Relaxed structures from a DFT study of a vacancy of W beside a vacancy of S in free-standing monolayer 2H-WS2

They can include metastable forms and reference structures, such as a clean host or a free molecule. Learned potentials proposed many of the starting structures, and made any amorphous part.

A slab (S71W35, charge +1, net moment 3 μB), relaxed in HSE06:
106
Lattice="18.9535 0 0 -9.4768 16.4142 0 0 0 19" pbc="T T F"
S 3.155 1.82 7.924
S 15.8 1.817 7.926
S -1.607 4.58 7.913
S 1.609 4.581 7.913
S -6.263 12.723 7.92
S 6.262 12.722 7.924
S -3.138 12.755 7.945
S 3.138 12.755 7.947
S 9.476 12.792 7.945
S -7.834 15.431 7.923
S 7.837 15.429 7.929
S -4.7 15.486 7.924
S -1.569 15.505 7.949
S 1.569 15.505 7.949
S 4.702 15.486 7.926
S 6.318 1.838 7.953
S 9.477 1.834 7.96
S 12.635 1.838 7.953
S 4.746 4.57 7.961
S 7.899 4.566 7.968
S 11.053 4.565 7.967
S 14.208 4.569 7.96
S -3.166 7.3 7.956
S 0 7.3 7.952
S 3.167 7.301 7.958
S 6.321 7.296 7.967
S 9.476 7.295 7.969
S 12.632 7.295 7.965
S -4.73 10.017 7.956
S -1.576 10.027 7.953
S 1.577 10.027 7.954
S 4.73 10.017 7.959
S 7.898 10.026 7.956
S 11.055 10.026 7.955
S 0 12.763 7.951
S 0.001 1.548 8.436
W 1.59 2.816 9.449
W 6.325 0.004 9.502
W 9.477 0.005 9.514
W 12.628 0.004 9.502
W 4.726 2.74 9.508
W 7.896 2.739 9.521
W 11.058 2.739 9.52
W 14.228 2.74 9.508
W -1.589 2.815 9.45
W -3.164 5.481 9.519
W 0 5.459 9.496
W 3.164 5.481 9.52
W 6.319 5.475 9.527
W 9.477 5.474 9.529
W 12.634 5.475 9.526
W -4.738 8.204 9.522
W -1.581 8.206 9.513
W 1.581 8.206 9.514
W 4.738 8.204 9.524
W 7.897 8.212 9.525
W 11.056 8.211 9.524
W -6.312 10.932 9.51
W -3.152 10.938 9.513
W 0 10.94 9.514
W 3.151 10.937 9.515
W 6.312 10.931 9.513
W 9.477 10.958 9.504
W -7.81 13.668 9.469
W -4.72 13.668 9.496
W -1.573 13.679 9.509
W 1.573 13.679 9.51
W 4.719 13.668 9.499
W 7.81 13.668 9.469
W -6.283 16.395 9.468
W 6.284 16.394 9.473
S -7.913 15.52 10.938
S 3.086 1.813 11.028
S 15.866 1.814 11.029
S 9.477 12.833 11.01
S 7.905 15.516 10.95
S 6.303 1.824 11.068
S 9.477 1.825 11.078
S 12.65 1.825 11.068
S -1.561 4.553 11.068
S 1.562 4.553 11.068
S 4.735 4.557 11.077
S 7.897 4.559 11.086
S 11.057 4.559 11.085
S 14.219 4.557 11.076
S -3.156 7.298 11.08
S 0 7.283 11.062
S 3.156 7.298 11.082
S 6.32 7.299 11.087
S 9.477 7.301 11.085
S 12.634 7.299 11.085
S -4.733 10.03 11.075
S -1.576 10.027 11.074
S 1.575 10.027 11.075
S 4.732 10.03 11.077
S 7.905 10.046 11.074
S 11.05 10.046 11.072
S -6.288 12.76 11.065
S -3.15 12.766 11.068
S 0 12.767 11.071
S 3.148 12.766 11.07
S 6.288 12.761 11.068
S -4.73 15.497 11.052
S -1.58 15.505 11.068
S 1.579 15.505 11.069
S 4.727 15.497 11.054

A slab (S71W35, charge +1, net moment 1 μB), relaxed in HSE06:
106
Lattice="18.9535 0 0 -9.4768 16.4142 0 0 0 19" pbc="T T F"
S 9.477 12.802 7.942
S -7.757 15.416 7.882
S 7.767 15.417 7.892
S 3.124 1.816 7.979
S 6.313 1.841 7.986
S 9.477 1.836 7.993
S 12.64 1.841 7.987
S 15.829 1.816 7.984
S -1.605 4.58 7.954
S 1.604 4.58 7.953
S 4.744 4.564 7.999
S 7.898 4.568 8
S 11.055 4.568 8
S 14.209 4.564 8
S -3.166 7.296 7.994
S 0 7.294 7.992
S 3.165 7.297 7.995
S 6.32 7.297 7.997
S 9.476 7.299 7.997
S 12.632 7.296 7.996
S -4.724 10.014 7.987
S -1.574 10.022 7.988
S 1.575 10.022 7.988
S 4.724 10.015 7.989
S 7.893 10.032 7.978
S 11.059 10.031 7.977
S -6.248 12.716 7.95
S 6.248 12.717 7.953
S -3.13 12.75 7.975
S 0.001 12.758 7.985
S 3.132 12.751 7.976
S -4.687 15.49 7.962
S -1.565 15.503 7.982
S 1.566 15.503 7.982
S 4.691 15.491 7.965
S -0.001 1.498 8.51
W 6.336 0.009 9.535
W 9.477 0.005 9.545
W 12.618 0.009 9.536
W 4.72 2.734 9.545
W 14.232 2.734 9.547
W -1.565 2.835 9.496
W 1.564 2.835 9.494
W -0.001 5.45 9.537
W -6.307 10.929 9.536
W -3.149 10.936 9.546
W 0 10.936 9.549
W 3.149 10.936 9.548
W 6.307 10.93 9.539
W 9.477 10.972 9.516
W -7.815 13.698 9.457
W -4.706 13.665 9.523
W -1.571 13.675 9.542
W 1.571 13.675 9.543
W 4.707 13.666 9.526
W 7.817 13.699 9.458
W -6.293 16.361 9.512
W 6.293 16.363 9.521
W 7.893 2.741 9.553
W 11.06 2.741 9.553
W -3.164 5.478 9.56
W 3.163 5.477 9.559
W 6.319 5.478 9.56
W 9.476 5.478 9.559
W 12.634 5.478 9.56
W -1.583 8.204 9.551
W 1.582 8.204 9.551
W 4.738 8.204 9.557
W 7.898 8.218 9.551
W 11.054 8.218 9.551
W 14.215 8.204 9.555
S 9.478 12.859 11.002
S -7.871 15.518 10.995
S 7.868 15.522 11.001
S 3.061 1.817 11.058
S 6.303 1.825 11.104
S 9.476 1.828 11.109
S 12.649 1.825 11.105
S 15.89 1.821 11.063
S -1.561 4.56 11.118
S 1.56 4.559 11.117
S 4.737 4.554 11.111
S 7.897 4.563 11.117
S 11.055 4.563 11.117
S 14.215 4.556 11.112
S -3.16 7.3 11.118
S 0 7.282 11.1
S 3.159 7.299 11.118
S 6.324 7.304 11.117
S 9.476 7.308 11.113
S 12.629 7.305 11.116
S -4.734 10.031 11.107
S -1.576 10.026 11.11
S 1.576 10.026 11.111
S 4.734 10.031 11.109
S 7.911 10.06 11.095
S 11.043 10.06 11.093
S -6.3 12.768 11.071
S -3.148 12.763 11.102
S 0 12.763 11.106
S 3.147 12.763 11.104
S 6.301 12.769 11.075
S -4.708 15.494 11.08
S -1.574 15.503 11.101
S 1.574 15.504 11.101
S 4.705 15.494 11.084

A slab (S71W35), relaxed in HSE06:
106
Lattice="18.9535 0 0 -9.4768 16.4142 0 0 0 19" pbc="T T F"
S 6.297 1.836 7.944
S 9.477 1.834 7.943
S 12.657 1.836 7.944
S -1.565 4.551 7.911
S 1.565 4.553 7.91
S 4.733 4.56 7.942
S 7.896 4.566 7.942
S 11.058 4.566 7.942
S 14.222 4.559 7.942
S -3.156 7.291 7.94
S 0 7.288 7.943
S 3.157 7.292 7.94
S 6.32 7.3 7.942
S 9.477 7.305 7.943
S 12.634 7.3 7.941
S -4.726 10.019 7.941
S -1.574 10.022 7.939
S 1.574 10.022 7.94
S 4.726 10.019 7.942
S 11.05 10.05 7.944
S 7.903 10.05 7.945
S -6.267 12.74 7.938
S 6.266 12.739 7.94
S -3.135 12.755 7.936
S 0 12.76 7.939
S 3.135 12.755 7.937
S -7.797 15.461 7.942
S -4.693 15.492 7.939
S -1.569 15.504 7.939
S 1.568 15.504 7.939
S 4.693 15.492 7.94
S 7.798 15.458 7.947
S 3.066 1.818 7.973
S 15.89 1.815 7.976
S 9.476 12.851 7.98
W 6.337 0.004 9.499
W 9.476 0.006 9.499
W 12.616 0.004 9.499
S 0.001 1.093 9.499
W 4.706 2.745 9.498
W 7.889 2.742 9.498
W 11.065 2.742 9.498
W 14.248 2.745 9.499
W -1.472 2.831 9.501
W 1.473 2.832 9.499
W -3.153 5.47 9.5
W 0 5.454 9.5
W 3.154 5.471 9.499
W 6.314 5.476 9.499
W 9.477 5.479 9.499
W 12.64 5.476 9.499
W -4.733 8.201 9.5
W -1.579 8.201 9.5
W 1.579 8.202 9.5
W 4.733 8.201 9.5
W 7.898 8.22 9.5
W 11.056 8.219 9.5
W -6.303 10.928 9.5
W -3.146 10.934 9.499
W 0 10.935 9.5
W 3.145 10.934 9.5
W 6.302 10.928 9.501
W 9.477 10.98 9.501
W -7.797 13.708 9.502
W -4.702 13.664 9.499
W -1.569 13.676 9.499
W 1.568 13.676 9.499
W 4.701 13.663 9.501
W 7.796 13.706 9.502
W -6.277 16.378 9.497
W 6.276 16.376 9.502
S 3.067 1.817 11.022
S 15.888 1.817 11.025
S 9.477 12.85 11.024
S 6.297 1.836 11.053
S 9.477 1.834 11.054
S 12.657 1.836 11.053
S -1.564 4.551 11.09
S 1.565 4.551 11.089
S 4.733 4.559 11.056
S 7.896 4.565 11.055
S 11.058 4.565 11.055
S 14.221 4.559 11.056
S -3.157 7.291 11.06
S 0 7.288 11.057
S 3.157 7.291 11.06
S 6.32 7.299 11.058
S 9.477 7.304 11.056
S 12.634 7.299 11.057
S -4.725 10.019 11.058
S -1.574 10.022 11.06
S 1.573 10.022 11.061
S 4.725 10.019 11.06
S 7.903 10.049 11.057
S 11.051 10.049 11.056
S -6.265 12.739 11.062
S 6.264 12.739 11.064
S -3.135 12.756 11.062
S -0.001 12.76 11.06
S 3.134 12.755 11.063
S -7.8 15.462 11.054
S -4.694 15.493 11.059
S -1.569 15.505 11.059
S 1.568 15.505 11.059
S 4.691 15.492 11.06
S 7.792 15.459 11.062

A slab (S71W35, net moment 2 μB), relaxed in HSE06:
106
Lattice="18.9535 0 0 -9.4768 16.4142 0 0 0 19" pbc="T T F"
S 3.099 1.81 7.918
S 6.313 1.825 7.893
S 9.479 1.827 7.89
S 12.646 1.824 7.898
S 15.861 1.8 7.938
S -1.565 4.544 7.889
S 1.563 4.548 7.883
S 4.74 4.559 7.885
S 7.9 4.565 7.883
S 11.056 4.564 7.884
S 14.216 4.554 7.89
S -3.157 7.292 7.883
S 0 7.276 7.898
S 3.158 7.295 7.882
S 6.324 7.307 7.886
S 9.477 7.312 7.889
S 12.63 7.305 7.885
S -4.731 10.027 7.891
S -1.574 10.019 7.889
S 1.576 10.02 7.891
S 4.732 10.029 7.896
S 7.909 10.066 7.908
S 11.042 10.065 7.904
S -6.29 12.763 7.914
S -3.14 12.757 7.893
S 0.001 12.758 7.893
S 3.144 12.758 7.9
S 6.288 12.762 7.927
S -4.692 15.49 7.909
S -1.569 15.499 7.895
S 1.572 15.499 7.897
S 4.705 15.491 7.923
S 9.474 12.878 7.992
S -7.83 15.508 7.969
S 7.85 15.506 8.001
W 4.731 2.738 9.447
W 7.897 2.742 9.445
W 11.058 2.742 9.447
W -3.162 5.474 9.443
W 3.163 5.474 9.438
W 6.321 5.478 9.439
W 9.477 5.481 9.441
W 12.634 5.478 9.441
W -4.735 8.202 9.444
W -1.58 8.197 9.448
W 1.58 8.197 9.449
W 4.736 8.202 9.446
W 7.899 8.223 9.45
W 11.055 8.223 9.448
W 6.343 0.003 9.46
W 9.477 0.003 9.453
W 12.611 0.003 9.465
W 14.225 2.737 9.457
W -1.583 2.798 9.502
W 1.584 2.798 9.49
W 0.001 5.449 9.459
W -6.303 10.931 9.457
W -3.146 10.932 9.451
W 0 10.931 9.451
W 3.146 10.931 9.455
W 6.303 10.93 9.466
W 9.477 10.983 9.479
W -7.799 13.71 9.522
W -4.701 13.662 9.466
W -1.568 13.672 9.454
W 1.568 13.671 9.458
W 4.7 13.661 9.478
W 7.798 13.712 9.53
W -6.27 16.379 9.467
W 6.271 16.377 9.501
S 0.003 1.475 10.448
S 3.148 1.808 11.015
S 6.318 1.84 11.009
S 9.476 1.835 11.005
S 12.634 1.839 11.014
S 15.805 1.813 11.034
S -1.602 4.563 11.041
S 1.605 4.558 11.035
S 4.744 4.564 10.997
S 7.899 4.569 10.998
S 11.054 4.569 11
S 14.209 4.567 11.003
S -3.163 7.291 11.006
S 0 7.285 11.007
S 3.162 7.288 11.005
S 6.322 7.297 11.002
S 9.478 7.303 11.002
S 12.633 7.299 11.001
S -4.723 10.014 11.009
S -1.574 10.016 11.01
S 1.572 10.015 11.012
S 4.722 10.011 11.014
S 7.899 10.04 11.021
S 11.058 10.041 11.017
S -6.245 12.72 11.038
S -3.129 12.748 11.02
S 3.126 12.746 11.026
S 6.246 12.718 11.05
S -0.001 12.753 11.015
S 9.479 12.828 11.038
S -4.686 15.489 11.028
S -1.563 15.5 11.016
S 1.561 15.499 11.019
S 4.673 15.486 11.041
S -7.769 15.423 11.079
S 7.743 15.417 11.118

A slab (S71W35, charge +2), relaxed in HSE06:
106
Lattice="18.9535 0 0 -9.4768 16.4142 0 0 0 19" pbc="T T F"
S 3.109 1.854 7.84
S -7.769 15.451 7.836
S 6.337 1.833 7.897
S 9.496 1.83 7.943
S 1.573 4.6 7.874
S 4.755 4.583 7.902
S 7.912 4.568 7.928
S 3.167 7.321 7.924
S 6.327 7.312 7.933
S 9.477 7.299 7.944
S 12.632 7.288 7.948
S -4.727 10.01 7.928
S -1.57 10.019 7.937
S 1.582 10.032 7.945
S 11.041 10.03 7.932
S -6.278 12.727 7.886
S -3.124 12.745 7.911
S 0.015 12.762 7.943
S -4.641 15.475 7.866
S -1.55 15.502 7.925
S 12.666 1.834 7.984
S -1.604 4.541 7.96
S 14.214 4.543 7.991
S 11.065 4.56 7.957
S -3.166 7.286 7.953
S -0.007 7.286 7.951
S 4.736 10.036 7.956
S 7.891 10.044 7.954
S 6.271 12.749 7.982
S 3.158 12.768 7.967
S 9.45 12.81 7.967
S 1.594 15.506 7.961
S 4.77 15.506 8.016
S 15.875 1.797 8.07
S 7.915 15.469 8.094
W -6.287 16.358 9.332
W 4.723 2.731 9.429
W 1.6 2.844 9.415
W -4.713 13.665 9.45
W 6.332 0.014 9.463
W 9.477 0.005 9.502
W 12.621 0.014 9.54
S 0 1.241 9.496
W 7.894 2.74 9.483
W 11.059 2.74 9.522
W 0 5.438 9.5
W 3.17 5.485 9.464
W 6.323 5.479 9.479
W 9.477 5.476 9.503
W 12.63 5.479 9.526
W 15.784 5.485 9.538
W -1.585 8.206 9.507
W 1.585 8.206 9.498
W 4.742 8.205 9.501
W 7.899 8.213 9.505
W 11.054 8.213 9.502
W 14.211 8.205 9.505
W -6.311 10.928 9.475
W -3.151 10.936 9.488
W 0 10.936 9.503
W 3.151 10.936 9.518
W 6.311 10.928 9.531
W 9.476 10.958 9.503
W -7.818 13.671 9.462
W -1.573 13.676 9.487
W 1.573 13.676 9.519
W 7.817 13.67 9.54
W 14.23 2.731 9.572
W -1.6 2.843 9.584
W 4.712 13.665 9.554
W 6.287 16.358 9.669
S 3.077 1.797 10.93
S -7.917 15.471 10.907
S 6.286 1.835 11.019
S 1.603 4.54 11.04
S 4.738 4.542 11.012
S 7.887 4.56 11.048
S -4.737 10.036 11.05
S -6.273 12.751 11.022
S -3.159 12.768 11.038
S 9.503 12.811 11.036
S -4.772 15.507 10.987
S -1.595 15.507 11.044
S 9.457 1.83 11.061
S 12.618 1.832 11.106
S -1.572 4.599 11.126
S 11.042 4.568 11.077
S 14.2 4.582 11.1
S -3.166 7.319 11.08
S 0.007 7.285 11.052
S 3.165 7.285 11.051
S 6.321 7.287 11.058
S 9.476 7.299 11.063
S 12.627 7.311 11.073
S -1.582 10.031 11.061
S 1.57 10.018 11.068
S 4.726 10.01 11.078
S 7.912 10.031 11.074
S 11.062 10.044 11.053
S 3.124 12.746 11.095
S 6.278 12.728 11.119
S -0.015 12.762 11.063
S 1.55 15.502 11.08
S 4.642 15.476 11.137
S 15.846 1.854 11.16
S 7.77 15.453 11.164

A slab (S71W35, charge -1, net moment 1 μB), relaxed in r2SCAN+rVV10:
106
Lattice="19.0199 0 0 -9.5099 16.4717 0 0 0 19" pbc="T T F"
S 3.139 1.823 7.941
S 6.338 1.84 7.941
S 9.51 1.839 7.94
S 12.682 1.84 7.941
S 15.881 1.823 7.942
S -1.584 4.534 7.929
S 1.583 4.534 7.929
S 4.758 4.583 7.943
S 7.927 4.587 7.938
S 11.093 4.587 7.939
S 14.262 4.582 7.943
S -3.167 7.312 7.933
S 0 7.287 7.944
S 3.167 7.312 7.932
S 6.345 7.334 7.938
S 9.51 7.342 7.94
S 12.675 7.334 7.939
S -1.578 10.047 7.935
S 1.578 10.047 7.935
S -4.742 10.057 7.937
S 4.741 10.057 7.936
S 7.931 10.1 7.94
S 11.088 10.1 7.94
S -6.29 12.796 7.936
S -3.144 12.797 7.933
S 0 12.797 7.935
S 3.144 12.797 7.933
S 6.29 12.796 7.936
S -4.7 15.548 7.935
S 4.7 15.548 7.935
S -1.569 15.553 7.934
S 1.569 15.553 7.934
S 9.51 12.917 7.975
S -7.827 15.543 7.952
S 7.828 15.543 7.953
W 6.372 -0.001 9.501
W 9.51 0.001 9.5
W 12.648 -0.001 9.501
S 0 1.115 9.518
W 1.589 2.747 9.501
W 17.432 2.747 9.501
W 4.747 2.751 9.501
W 7.924 2.756 9.5
W 11.096 2.756 9.501
W 14.273 2.751 9.501
W 0 5.443 9.5
W -3.169 5.493 9.501
W 3.169 5.493 9.5
W 6.344 5.503 9.5
W 9.51 5.507 9.5
W 12.676 5.503 9.5
W -4.748 8.232 9.5
W -1.584 8.219 9.499
W 1.584 8.219 9.499
W 4.747 8.232 9.499
W 7.927 8.261 9.499
W 11.093 8.261 9.5
W -6.322 10.975 9.5
W -3.154 10.969 9.5
W 0 10.965 9.499
W 3.154 10.969 9.499
W 6.322 10.975 9.499
W 9.51 11.037 9.5
W -4.713 13.714 9.501
W -1.572 13.719 9.5
W 1.571 13.719 9.5
W 4.713 13.714 9.5
W -7.825 13.784 9.501
W 7.825 13.784 9.501
W -6.275 16.463 9.501
W 6.275 16.463 9.502
S 9.51 12.916 11.026
S 3.138 1.823 11.061
S 6.339 1.84 11.061
S 9.51 1.839 11.061
S 12.681 1.84 11.061
S 15.882 1.823 11.061
S -1.583 4.535 11.071
S 1.583 4.536 11.07
S 4.757 4.584 11.058
S 7.927 4.588 11.062
S 11.092 4.588 11.062
S 14.262 4.583 11.059
S -3.167 7.313 11.067
S 0 7.287 11.054
S 3.167 7.313 11.066
S 6.344 7.334 11.061
S 9.51 7.342 11.06
S 12.675 7.334 11.061
S -1.578 10.047 11.064
S 1.578 10.047 11.064
S -4.741 10.057 11.063
S 4.741 10.057 11.062
S 7.931 10.1 11.059
S 11.088 10.1 11.059
S -6.29 12.795 11.065
S -3.144 12.796 11.067
S 0 12.796 11.064
S 3.143 12.796 11.067
S 6.289 12.795 11.064
S -7.827 15.541 11.051
S -4.699 15.547 11.067
S 4.698 15.547 11.067
S 7.824 15.54 11.053
S -1.569 15.552 11.067
S 1.569 15.552 11.067

A slab (S71W35, charge -1, net moment 1 μB), relaxed in r2SCAN+rVV10:
106
Lattice="19.0199 0 0 -9.5099 16.4717 0 0 0 19" pbc="T T F"
S -1.6 4.564 7.945
S 1.6 4.564 7.946
S -7.789 15.487 7.879
S 7.798 15.488 7.895
S 3.163 1.827 7.953
S 6.341 1.845 7.983
S 9.509 1.841 7.994
S 12.679 1.845 7.981
S 15.859 1.823 7.956
S 4.76 4.584 7.992
S 7.926 4.585 7.999
S 11.093 4.586 7.998
S 14.26 4.583 7.99
S -3.171 7.315 7.984
S 0 7.313 7.976
S 3.171 7.314 7.986
S 6.343 7.326 7.996
S 9.51 7.33 7.997
S 12.677 7.326 7.994
S -4.739 10.05 7.984
S 4.739 10.05 7.985
S -1.579 10.055 7.981
S 1.579 10.055 7.982
S 7.925 10.079 7.98
S 11.094 10.079 7.979
S -6.274 12.771 7.952
S -3.14 12.796 7.973
S 0 12.801 7.982
S 3.14 12.795 7.974
S 6.275 12.771 7.956
S 9.509 12.875 7.96
S -4.693 15.543 7.953
S 4.695 15.543 7.955
S -1.568 15.555 7.979
S 1.567 15.555 7.979
S 0 1.433 8.506
W 6.361 0.001 9.537
W 9.51 0.002 9.549
W 12.658 0.001 9.535
W 4.739 2.748 9.538
W 14.281 2.748 9.537
W -1.556 2.78 9.475
W 1.558 2.779 9.476
W 0 5.466 9.524
W -1.584 8.226 9.543
W 1.584 8.226 9.544
W -6.324 10.972 9.538
W -3.157 10.973 9.546
W 0 10.971 9.547
W 3.156 10.973 9.546
W 6.324 10.972 9.54
W 9.51 11.025 9.524
W -4.721 13.715 9.525
W -1.575 13.722 9.545
W 1.575 13.722 9.544
W 4.72 13.715 9.527
W -7.834 13.777 9.474
W 7.835 13.775 9.479
W -6.304 16.459 9.482
W 6.303 16.457 9.492
W 7.921 2.751 9.556
W 11.099 2.751 9.554
W -3.163 5.488 9.55
W 3.163 5.489 9.552
W 6.339 5.498 9.559
W 9.51 5.5 9.561
W 12.681 5.498 9.557
W -4.748 8.23 9.553
W 4.748 8.23 9.554
W 7.926 8.254 9.554
W 11.094 8.254 9.553
S 9.511 12.925 11.016
S -7.909 15.586 10.981
S 7.892 15.583 11
S 3.083 1.82 11.059
S 6.322 1.831 11.106
S 9.51 1.834 11.114
S 12.697 1.831 11.104
S 15.936 1.822 11.061
S -1.552 4.541 11.098
S 1.551 4.54 11.099
S 4.744 4.571 11.11
S 7.923 4.581 11.121
S 11.098 4.581 11.12
S 14.275 4.571 11.109
S -3.161 7.311 11.115
S 0 7.294 11.094
S 3.16 7.311 11.116
S 6.341 7.332 11.119
S 9.51 7.339 11.117
S 12.679 7.331 11.117
S -4.746 10.064 11.109
S -1.58 10.053 11.11
S 1.579 10.053 11.11
S 4.745 10.063 11.111
S 7.936 10.104 11.1
S 11.085 10.104 11.099
S -6.317 12.815 11.079
S -3.158 12.807 11.106
S 0 12.804 11.11
S 3.156 12.806 11.107
S 6.315 12.814 11.083
S -4.74 15.558 11.078
S -1.581 15.555 11.109
S 1.58 15.555 11.109
S 4.733 15.557 11.081

A slab (S71W35, charge -1, net moment 3 μB), relaxed in r2SCAN+rVV10:
106
Lattice="19.0199 0 0 -9.5099 16.4717 0 0 0 19" pbc="T T F"
S 3.14 1.823 7.921
S 15.875 1.825 7.92
S -1.606 4.609 7.899
S 1.602 4.609 7.898
S -0.002 7.348 7.94
S -6.312 12.779 7.933
S 6.309 12.779 7.933
S 9.509 12.792 7.935
S -7.903 15.494 7.908
S -4.736 15.54 7.929
S 4.734 15.541 7.927
S 7.902 15.496 7.907
S 6.327 1.839 7.96
S 9.508 1.836 7.975
S 12.689 1.839 7.96
S 4.752 4.577 7.965
S 7.921 4.573 7.98
S 11.094 4.574 7.98
S 14.264 4.578 7.965
S -3.177 7.331 7.958
S 3.174 7.331 7.958
S 6.338 7.314 7.975
S 9.508 7.311 7.98
S 12.678 7.314 7.975
S 7.92 10.049 7.964
S 11.097 10.049 7.964
S -4.75 10.057 7.963
S -1.585 10.075 7.956
S 1.583 10.075 7.956
S 4.748 10.057 7.963
S -3.159 12.806 7.954
S -0.001 12.816 7.959
S 3.157 12.807 7.954
S -1.582 15.561 7.96
S 1.579 15.561 7.96
S -0.002 1.564 8.344
W -1.54 2.83 9.423
W 1.536 2.83 9.424
W 6.331 0.001 9.513
W 9.509 0.002 9.529
W 12.686 0.001 9.512
W 4.719 2.741 9.509
W 7.913 2.741 9.535
W 11.104 2.741 9.535
W 14.297 2.742 9.508
W -3.161 5.502 9.52
W -0.002 5.5 9.483
W 3.158 5.501 9.52
W 6.33 5.486 9.537
W 9.508 5.484 9.543
W 12.686 5.486 9.537
W -4.752 8.234 9.532
W -1.587 8.245 9.515
W 1.584 8.244 9.515
W 4.749 8.234 9.531
W 7.921 8.23 9.537
W 11.096 8.23 9.537
W -6.334 10.972 9.521
W -3.168 10.982 9.523
W -0.001 10.987 9.521
W 3.165 10.982 9.523
W 6.332 10.972 9.521
W 9.508 10.976 9.516
W -7.901 13.703 9.475
W -4.75 13.721 9.505
W -1.585 13.729 9.522
W 1.583 13.73 9.522
W 4.748 13.722 9.505
W 7.898 13.705 9.475
W -6.352 16.449 9.454
W 6.349 16.452 9.453
S -8.001 15.601 10.928
S 8.003 15.603 10.925
S 3.037 1.822 11.016
S 15.978 1.824 11.017
S 9.508 12.837 11.043
S 6.301 1.826 11.081
S 9.508 1.828 11.095
S 12.716 1.826 11.08
S -1.543 4.568 11.065
S 1.539 4.568 11.065
S 4.728 4.561 11.083
S 7.914 4.567 11.101
S 11.102 4.567 11.101
S 14.288 4.562 11.082
S -3.159 7.322 11.088
S -0.002 7.317 11.064
S 3.156 7.321 11.088
S 6.331 7.317 11.099
S 9.508 7.317 11.102
S 12.686 7.317 11.099
S -4.751 10.068 11.09
S -1.583 10.068 11.084
S 1.581 10.069 11.084
S 4.749 10.068 11.089
S 7.924 10.071 11.088
S 11.093 10.071 11.088
S -6.338 12.817 11.071
S -3.173 12.816 11.082
S -0.001 12.816 11.085
S 3.171 12.817 11.081
S 6.336 12.818 11.071
S -4.786 15.561 11.055
S -1.597 15.56 11.084
S 1.594 15.561 11.084
S 4.784 15.562 11.054

A slab (S71W35, charge -1, net moment 1 μB), relaxed in HSE06:
106
Lattice="18.9535 0 0 -9.4768 16.4142 0 0 0 19" pbc="T T F"
S 3.131 1.816 7.945
S 6.317 1.833 7.945
S 9.477 1.832 7.945
S 12.637 1.833 7.945
S 15.825 1.814 7.946
S -1.578 4.519 7.933
S 1.579 4.519 7.933
S 4.741 4.567 7.946
S 7.9 4.571 7.943
S 11.054 4.571 7.943
S 14.212 4.566 7.947
S -3.156 7.285 7.938
S 0 7.261 7.949
S 3.156 7.286 7.938
S 6.322 7.307 7.944
S 9.477 7.315 7.945
S 12.631 7.307 7.944
S -4.724 10.02 7.942
S -1.572 10.011 7.94
S 1.572 10.011 7.94
S 4.724 10.02 7.942
S 7.904 10.063 7.945
S 11.049 10.063 7.945
S -6.265 12.748 7.939
S 6.264 12.748 7.94
S -3.131 12.751 7.937
S 0 12.751 7.94
S 3.131 12.75 7.938
S -4.681 15.492 7.939
S -1.563 15.497 7.938
S 1.563 15.497 7.939
S 4.682 15.491 7.94
S 9.477 12.871 7.98
S -7.793 15.482 7.952
S 7.792 15.48 7.954
W 6.35 -0.001 9.5
W 9.477 0.001 9.5
S 0 1.097 9.5
W -1.574 2.736 9.5
W 1.576 2.735 9.499
W 4.731 2.742 9.5
W 7.897 2.746 9.5
W 11.057 2.746 9.5
W 14.224 2.741 9.5
W 0 5.425 9.5
W -3.158 5.471 9.5
W 3.158 5.471 9.5
W 6.322 5.482 9.5
W 9.477 5.487 9.5
W 12.632 5.482 9.5
W -4.731 8.201 9.5
W -1.578 8.189 9.5
W 1.578 8.189 9.5
W 4.73 8.201 9.501
W 7.899 8.231 9.5
W 11.054 8.231 9.5
W -6.3 10.935 9.5
W -3.142 10.929 9.5
W 0 10.926 9.5
W 3.142 10.929 9.501
W 6.3 10.935 9.501
W 9.477 10.996 9.5
W -7.793 13.731 9.499
W -4.695 13.663 9.5
W -1.566 13.67 9.5
W 1.565 13.67 9.5
W 4.695 13.663 9.501
W 7.793 13.73 9.5
W -6.252 16.406 9.499
W 3.126 16.412 9.5
W 6.251 16.404 9.501
S 9.477 12.871 11.02
S -7.795 15.482 11.044
S 7.791 15.48 11.048
S 3.129 1.815 11.054
S 6.317 1.833 11.055
S 9.477 1.832 11.056
S 12.637 1.833 11.056
S 15.825 1.815 11.054
S -1.578 4.519 11.067
S 1.578 4.519 11.066
S 4.741 4.566 11.054
S 7.9 4.571 11.058
S 11.054 4.571 11.058
S 14.213 4.566 11.054
S -3.156 7.285 11.062
S 0 7.261 11.051
S 3.155 7.285 11.062
S 6.322 7.307 11.057
S 9.477 7.315 11.056
S 12.631 7.307 11.057
S -4.725 10.02 11.058
S -1.573 10.011 11.06
S 1.572 10.011 11.06
S 4.724 10.02 11.059
S 7.904 10.063 11.055
S 11.05 10.063 11.055
S -6.265 12.749 11.06
S 6.264 12.748 11.061
S -3.132 12.751 11.063
S 0 12.751 11.06
S 3.131 12.75 11.063
S -4.683 15.492 11.06
S -1.563 15.497 11.062
S 1.563 15.497 11.062
S 4.681 15.491 11.061
